Computed properties of FrCsKNbO4 (I-4)

This crystal was derived from FrK2NbO4 (I-42m; itself a constructed crystal) by replacing 50% of the K by Cs in an ordered pattern.

Our DFT code relaxed the cell in HSE06, with our DFT code's soft PAW datasets, plane waves to 480 eV, Gaussian smearing of 0.02 eV. That geometry also served for mBJ (VASP). A copy was also relaxed with r2SCAN (our DFT code) and the machine-learned potential PET-MAD-S 1.6.

Computing times, on virtual CPUs of a shared AMD EPYC server
Method | k-points | One run
HSE06 (our DFT code) | 6×6×6 | 58 s on 6 CPUs
HSE06 (VASP) | 3×3×3 | not given
r2SCAN (our DFT code) | 6×6×6 | 78 s on 1 CPU
mBJ (VASP) | 6×6×6 | not given
TASK (VASP) | 6×6×6 | not given
DD-RSH-CAM (VASP) | 3×3×3 | not given
PET-MAD-S 1.6 | n/a | under 1 s on 1 CPU
One run is the wall time to compute the 8-atom cell from scratch, at fixed geometry with those k-points, plus any analysis of its bands, orbitals and charges, which differs between methods. One run of DD-RSH-CAM (VASP) leaves out the run for its permittivity. Semilocal runs correct the energies, forces and stresses of HSE06 (VASP) for a coarse k-mesh, and a single run's time leaves them out.

Method | Band gap (eV) | Formation energy (eV/atom) | Volume per atom (Å³) | Harmonic-mean electron mass (m_e)
HSE06 | 4.93 | −2.186 | 24.44 | 0.478
r2SCAN | 4.14 | −2.344 | 24.04 | 0.486
PET-MAD-S 1.6 | n/a | n/a | 24.05 | n/a
mBJ | 5.79 | n/a | n/a | 0.631

In HSE06 the gap is direct; the valence edge is mainly O p.

At 0 K, PBEsol in our DFT code finds it unstable, with imaginary vibration at the zone centre (down to 40i cm⁻¹).

The crystal is tetragonal (I-4). Its primitive cell in JSON:
{"lattice_angstrom": [[0.0, 4.1729, -4.84], [0.0, 4.1729, 4.84], [4.84, -4.1729, 0.0]], "species": ["O", "O", "O", "O", "Cs", "K", "Nb", "Fr"], "fractional": [[0.5121, 0.5484, 0.3121], [0.4516, 0.7637, 0.9637], [0.2363, 0.2, 0.6879], [0.8, 0.4879, 0.0363], [0.75, 0.25, 0.5], [0.25, 0.75, 0.5], [0.5, 0.5, 0.0], [0.0, 0.0, 0.0]]}